Relaxed structures from a DFT study of C2 adsorbed on Ru(0001) precovered with 11.8 F per nm²

They can include metastable forms and reference structures, such as a clean host or a free molecule. Learned potentials proposed many of the starting structures, and made any amorphous part.

A slab (C2F12Ru64), relaxed in rev-vdW-DF2 with the first 32 atoms held:
78
Lattice="10.8425 0 0 -5.4212 9.3898 0 0 0 22.5" pbc="T T F"
Ru 0 1.565 6
Ru 2.711 1.565 6
Ru 5.421 1.565 6
Ru 8.132 1.565 6
Ru -1.355 3.912 6
Ru 1.355 3.912 6
Ru 4.066 3.912 6
Ru 6.777 3.912 6
Ru -2.711 6.26 6
Ru 0 6.26 6
Ru 2.711 6.26 6
Ru 5.421 6.26 6
Ru -4.066 8.607 6
Ru -1.355 8.607 6
Ru 1.355 8.607 6
Ru 4.066 8.607 6
Ru 1.355 0.783 8.138
Ru 4.066 0.783 8.138
Ru 6.777 0.783 8.138
Ru 9.487 0.783 8.138
Ru 0 3.13 8.138
Ru 2.711 3.13 8.138
Ru 5.421 3.13 8.138
Ru 8.132 3.13 8.138
Ru -1.355 5.477 8.138
Ru 1.355 5.477 8.138
Ru 4.066 5.477 8.138
Ru 6.777 5.477 8.138
Ru -2.711 7.825 8.138
Ru 0 7.825 8.138
Ru 2.711 7.825 8.138
Ru 5.421 7.825 8.138
Ru 0.001 6.268 10.245
Ru 5.403 6.267 10.244
Ru -0.004 1.568 10.28
Ru 2.722 1.561 10.28
Ru 5.42 1.557 10.284
Ru 8.131 1.571 10.261
Ru -1.376 3.901 10.315
Ru 1.357 3.922 10.276
Ru 4.062 3.914 10.271
Ru 6.797 3.906 10.304
Ru -2.722 6.248 10.309
Ru 2.706 6.253 10.27
Ru -4.046 8.587 10.284
Ru -1.376 8.608 10.284
Ru 1.363 8.62 10.258
Ru 4.065 8.615 10.262
Ru 1.307 0.753 12.316
Ru 6.784 0.796 12.328
Ru 9.467 0.786 12.315
Ru 0.071 3.103 12.331
Ru 5.364 3.092 12.276
Ru 1.306 5.513 12.329
Ru 4.094 5.472 12.343
Ru 5.397 7.845 12.313
Ru 0.05 7.877 12.287
Ru 2.718 7.885 12.302
Ru 4.035 0.736 12.386
Ru 2.697 3.108 12.381
Ru -1.175 5.466 12.374
Ru 6.577 5.452 12.357
Ru -2.704 7.884 12.476
Ru 8.124 3.185 12.572
C -2.721 4.882 13.65
C -2.751 6.225 13.588
F 2.735 6.242 13.827
F -1.255 2.309 13.939
F 4.037 2.368 13.916
F 2.792 9.27 13.921
F 6.767 2.199 13.972
F 1.493 3.317 13.996
F 5.301 5.026 14.019
F 0.02 5.375 14.047
F -2.033 9.066 14.055
F 1.088 0.79 14.193
F 5.249 7.809 14.202
F 0.305 7.998 14.172

A slab (C2F12Ru64), relaxed in rev-vdW-DF2 with the first 32 atoms held:
78
Lattice="10.8425 0 0 -5.4212 9.3898 0 0 0 22.5" pbc="T T F"
Ru 0 1.565 6
Ru 2.711 1.565 6
Ru 5.421 1.565 6
Ru 8.132 1.565 6
Ru -1.355 3.912 6
Ru 1.355 3.912 6
Ru 4.066 3.912 6
Ru 6.777 3.912 6
Ru -2.711 6.26 6
Ru 0 6.26 6
Ru 2.711 6.26 6
Ru 5.421 6.26 6
Ru -4.066 8.607 6
Ru -1.355 8.607 6
Ru 1.355 8.607 6
Ru 4.066 8.607 6
Ru 1.355 0.783 8.138
Ru 4.066 0.783 8.138
Ru 6.777 0.783 8.138
Ru 9.487 0.783 8.138
Ru 0 3.13 8.138
Ru 2.711 3.13 8.138
Ru 5.421 3.13 8.138
Ru 8.132 3.13 8.138
Ru -1.355 5.477 8.138
Ru 1.355 5.477 8.138
Ru 4.066 5.477 8.138
Ru 6.777 5.477 8.138
Ru -2.711 7.825 8.138
Ru 0 7.825 8.138
Ru 2.711 7.825 8.138
Ru 5.421 7.825 8.138
Ru 0.001 6.267 10.245
Ru 5.403 6.266 10.244
Ru -0.004 1.568 10.28
Ru 2.721 1.56 10.28
Ru 5.42 1.557 10.285
Ru 8.131 1.57 10.261
Ru -1.376 3.9 10.314
Ru 1.357 3.922 10.275
Ru 4.061 3.914 10.271
Ru 6.796 3.906 10.304
Ru -2.722 6.249 10.309
Ru 2.707 6.253 10.27
Ru -4.046 8.587 10.284
Ru -1.377 8.608 10.284
Ru 1.363 8.62 10.257
Ru 4.066 8.615 10.262
Ru 1.307 0.753 12.316
Ru 6.784 0.796 12.329
Ru 9.467 0.786 12.316
Ru 0.07 3.104 12.332
Ru 5.363 3.094 12.277
Ru 1.307 5.514 12.328
Ru 4.094 5.472 12.343
Ru 5.397 7.845 12.312
Ru 0.05 7.877 12.286
Ru 2.718 7.886 12.3
Ru 4.035 0.736 12.386
Ru 2.697 3.107 12.382
Ru -1.175 5.466 12.373
Ru 6.577 5.454 12.358
Ru -2.703 7.884 12.476
Ru 8.126 3.185 12.57
C -2.72 4.881 13.649
C -2.75 6.225 13.589
F 2.733 6.234 13.827
F -1.254 2.31 13.94
F 4.037 2.364 13.917
F 2.792 9.268 13.921
F 6.767 2.199 13.971
F 1.494 3.311 13.996
F 5.303 5.024 14.019
F 0.018 5.367 14.045
F -2.029 9.062 14.056
F 1.09 0.786 14.193
F 5.248 7.807 14.202
F 0.308 7.993 14.17

A slab (F12Ru64), relaxed in rev-vdW-DF2 with the first 32 atoms held:
76
Lattice="10.8425 0 0 -5.4212 9.3898 0 0 0 22.5" pbc="T T F"
Ru 0 1.565 6
Ru 2.711 1.565 6
Ru 5.421 1.565 6
Ru 8.132 1.565 6
Ru -1.355 3.912 6
Ru 1.355 3.912 6
Ru 4.066 3.912 6
Ru 6.777 3.912 6
Ru -2.711 6.26 6
Ru 0 6.26 6
Ru 2.711 6.26 6
Ru 5.421 6.26 6
Ru -4.066 8.607 6
Ru -1.355 8.607 6
Ru 1.355 8.607 6
Ru 4.066 8.607 6
Ru 1.355 0.783 8.138
Ru 4.066 0.783 8.138
Ru 6.777 0.783 8.138
Ru 9.487 0.783 8.138
Ru 0 3.13 8.138
Ru 2.711 3.13 8.138
Ru 5.421 3.13 8.138
Ru 8.132 3.13 8.138
Ru -1.355 5.477 8.138
Ru 1.355 5.477 8.138
Ru 4.066 5.477 8.138
Ru 6.777 5.477 8.138
Ru -2.711 7.825 8.138
Ru 0 7.825 8.138
Ru 2.711 7.825 8.138
Ru 5.421 7.825 8.138
Ru 0.001 1.571 10.28
Ru 2.725 1.565 10.285
Ru 5.409 1.558 10.3
Ru 8.126 1.569 10.269
Ru -1.354 3.913 10.281
Ru 1.356 3.914 10.269
Ru 4.067 3.914 10.293
Ru 6.783 3.913 10.282
Ru -2.706 6.255 10.276
Ru 0.002 6.257 10.271
Ru 2.711 6.257 10.276
Ru 5.424 6.26 10.269
Ru -4.059 8.602 10.263
Ru -1.353 8.604 10.269
Ru 1.36 8.613 10.282
Ru 4.072 8.601 10.282
Ru 1.322 0.789 12.313
Ru 6.79 0.777 12.34
Ru 9.471 0.782 12.305
Ru -0.018 3.132 12.331
Ru 5.426 3.121 12.299
Ru 8.14 3.127 12.338
Ru -1.374 5.492 12.336
Ru 1.362 5.46 12.303
Ru 6.745 5.484 12.313
Ru 0.027 7.808 12.317
Ru 2.725 7.846 12.331
Ru 5.445 7.837 12.327
Ru -2.688 7.854 12.316
Ru 4.027 0.714 12.403
Ru 2.72 3.117 12.36
Ru 4.124 5.487 12.37
F 3.933 2.313 13.932
F 6.767 2.374 13.92
F -1.31 2.466 13.916
F 1.346 3.859 13.903
F 2.825 6.313 13.89
F 2.727 9.313 13.922
F 5.527 5.031 13.979
F -2.117 8.869 14.018
F 1.149 0.985 14.19
F -1.408 5.407 14.235
F 0.277 7.767 14.201
F 5.399 7.822 14.218
